Relaxed structures: RhPt2Al4

In RhPt2Al4, a fraction x of the Rh atoms was replaced by Ir. Every composition used one cell of 14 atoms with 2 of these sites, and the atoms and the lattice relaxed.

RhPt2Al4 (C2/m), relaxed in r2SCAN (our DFT code):
{"group": "C2/m", "cell": {"a": 7.305, "b": 4.217, "c": 7.273, "beta": 109.55}, "sites": [["Al", "4i", 0.121, 0.5, 0.8627], ["Al", "4i", 0.1286, 0, 0.3858], ["Pt", "4i", 0.2492, 0.5, 0.2474], ["Rh", "2a", 0, 0, 0]]}

RhPt2Al4 (C2/m), relaxed in PBEsol (our DFT code):
{"group": "C2/m", "cell": {"a": 7.296, "b": 4.212, "c": 7.254, "beta": 109.58}, "sites": [["Al", "4i", 0.1205, 0.5, 0.8614], ["Al", "4i", 0.1287, 0, 0.386], ["Pt", "4i", 0.2488, 0.5, 0.2461], ["Rh", "2a", 0, 0, 0]]}

RhPt2Al4 (started in C2/m), relaxed in SG4 (VASP):
{"group": "R-3m", "cell": {"a": 4.21, "c": 20.468}, "sites": [["Al", "6c", 0, 0, 0.1288], ["Al", "6c", 0, 0, 0.3801], ["Pt", "6c", 0, 0, 0.2517], ["Rh", "3a", 0, 0, 0]]}

RhPt2Al4 (C2/m), relaxed in r2SCAN+SOC (our DFT code):
{"group": "C2/m", "cell": {"a": 7.301, "b": 4.216, "c": 7.262, "beta": 109.56}, "sites": [["Al", "4i", 0.1207, 0.5, 0.8619], ["Al", "4i", 0.1287, 0, 0.386], ["Pt", "4i", 0.249, 0.5, 0.2468], ["Rh", "2a", 0, 0, 0]]}

RhPt2Al4 (C2/m), relaxed in HSE06 (our DFT code):
{"group": "C2/m", "cell": {"a": 7.294, "b": 4.21, "c": 7.261, "beta": 109.54}, "sites": [["Al", "4i", 0.1206, 0.5, 0.8616], ["Al", "4i", 0.1288, 0, 0.3865], ["Pt", "4i", 0.2484, 0.5, 0.2452], ["Rh", "2a", 0, 0, 0]]}

RhPt2Al4 (C2/m), relaxed in HSEsol (our DFT code):
{"group": "C2/m", "cell": {"a": 7.255, "b": 4.187, "c": 7.219, "beta": 109.56}, "sites": [["Al", "4i", 0.1205, 0.5, 0.8613], ["Al", "4i", 0.1288, 0, 0.3865], ["Pt", "4i", 0.2482, 0.5, 0.2445], ["Rh", "2a", 0, 0, 0]]}

IrRhPt4Al8 (P2/m), relaxed in PBEsol (our DFT code):
{"group": "P2/m", "cell": {"a": 7.258, "b": 4.217, "c": 7.301, "beta": 109.58}, "sites": [["Al", "2m", 0.1389, 0, 0.3802], ["Al", "2m", 0.3868, 0, 0.1298], ["Al", "2n", 0.1378, 0.5, 0.8787], ["Al", "2n", 0.3861, 0.5, 0.6281], ["Ir", "1a", 0, 0, 0], ["Pt", "2m", 0.2464, 0, 0.7489], ["Pt", "2n", 0.2468, 0.5, 0.249], ["Rh", "1f", 0, 0.5, 0.5]]}

IrRhPt4Al8 (P2/m), relaxed in SG4 (VASP):
{"group": "P2/m", "cell": {"a": 7.246, "b": 4.216, "c": 7.297, "beta": 109.61}, "sites": [["Al", "2m", 0.1406, 0, 0.3807], ["Al", "2m", 0.3873, 0, 0.13], ["Al", "2n", 0.1395, 0.5, 0.8793], ["Al", "2n", 0.3866, 0.5, 0.6283], ["Ir", "1a", 0, 0, 0], ["Pt", "2m", 0.2453, 0, 0.7486], ["Pt", "2n", 0.2457, 0.5, 0.2486], ["Rh", "1f", 0, 0.5, 0.5]]}

IrRhPt4Al8 (P2/m), relaxed in r2SCAN+SOC (our DFT code):
{"group": "P2/m", "cell": {"a": 7.267, "b": 4.219, "c": 7.305, "beta": 109.56}, "sites": [["Al", "2m", 0.1383, 0, 0.3799], ["Al", "2m", 0.3867, 0, 0.1297], ["Al", "2n", 0.1372, 0.5, 0.8785], ["Al", "2n", 0.3861, 0.5, 0.6282], ["Ir", "1a", 0, 0, 0], ["Pt", "2m", 0.2473, 0, 0.7492], ["Pt", "2n", 0.2476, 0.5, 0.2492], ["Rh", "1f", 0, 0.5, 0.5]]}

IrRhPt4Al8 (P2/m), relaxed in HSE06 (our DFT code):
{"group": "P2/m", "cell": {"a": 7.262, "b": 4.216, "c": 7.299, "beta": 109.56}, "sites": [["Al", "2m", 0.1388, 0, 0.38], ["Al", "2m", 0.387, 0, 0.13], ["Al", "2n", 0.1374, 0.5, 0.8786], ["Al", "2n", 0.3865, 0.5, 0.6282], ["Ir", "1a", 0, 0, 0], ["Pt", "2m", 0.2455, 0, 0.7486], ["Pt", "2n", 0.2459, 0.5, 0.2486], ["Rh", "1f", 0, 0.5, 0.5]]}

IrRhPt4Al8 (P2/m), relaxed in HSEsol (our DFT code):
{"group": "P2/m", "cell": {"a": 7.22, "b": 4.194, "c": 7.26, "beta": 109.58}, "sites": [["Al", "2m", 0.1393, 0, 0.3802], ["Al", "2m", 0.3871, 0, 0.13], ["Al", "2n", 0.1379, 0.5, 0.8787], ["Al", "2n", 0.3865, 0.5, 0.6281], ["Ir", "1a", 0, 0, 0], ["Pt", "2m", 0.2448, 0, 0.7484], ["Pt", "2n", 0.2451, 0.5, 0.2484], ["Rh", "1f", 0, 0.5, 0.5]]}

IrPt2Al4 (C2/m), relaxed in r2SCAN (our DFT code):
{"group": "C2/m", "cell": {"a": 7.316, "b": 4.224, "c": 7.283, "beta": 109.54}, "sites": [["Al", "4i", 0.1213, 0.5, 0.8639], ["Al", "4i", 0.1289, 0, 0.3865], ["Ir", "2a", 0, 0, 0], ["Pt", "4i", 0.2497, 0.5, 0.2487]]}

IrPt2Al4 (C2/m), relaxed in PBEsol (our DFT code):
{"group": "C2/m", "cell": {"a": 7.308, "b": 4.22, "c": 7.265, "beta": 109.57}, "sites": [["Al", "4i", 0.1207, 0.5, 0.8621], ["Al", "4i", 0.1291, 0, 0.3869], ["Ir", "2a", 0, 0, 0], ["Pt", "4i", 0.2492, 0.5, 0.2472]]}

IrPt2Al4 (C2/m), relaxed in SG4 (VASP):
{"group": "C2/m", "cell": {"a": 7.304, "b": 4.218, "c": 7.252, "beta": 109.6}, "sites": [["Al", "4i", 0.1201, 0.5, 0.8604], ["Al", "4i", 0.1292, 0, 0.3874], ["Ir", "2a", 0, 0, 0], ["Pt", "4i", 0.2488, 0.5, 0.246]]}

IrPt2Al4 (C2/m), relaxed in r2SCAN+SOC (our DFT code):
{"group": "C2/m", "cell": {"a": 7.312, "b": 4.221, "c": 7.275, "beta": 109.57}, "sites": [["Al", "4i", 0.121, 0.5, 0.8629], ["Al", "4i", 0.1291, 0, 0.3868], ["Ir", "2a", 0, 0, 0], ["Pt", "4i", 0.2495, 0.5, 0.248]]}

IrPt2Al4 (C2/m), relaxed in HSE06 (our DFT code):
{"group": "C2/m", "cell": {"a": 7.307, "b": 4.219, "c": 7.264, "beta": 109.56}, "sites": [["Al", "4i", 0.1209, 0.5, 0.8625], ["Al", "4i", 0.129, 0, 0.3871], ["Ir", "2a", 0, 0, 0], ["Pt", "4i", 0.2488, 0.5, 0.2462]]}

IrPt2Al4 (C2/m), relaxed in HSEsol (our DFT code):
{"group": "C2/m", "cell": {"a": 7.27, "b": 4.197, "c": 7.223, "beta": 109.57}, "sites": [["Al", "4i", 0.1206, 0.5, 0.8618], ["Al", "4i", 0.129, 0, 0.3872], ["Ir", "2a", 0, 0, 0], ["Pt", "4i", 0.2485, 0.5, 0.2454]]}
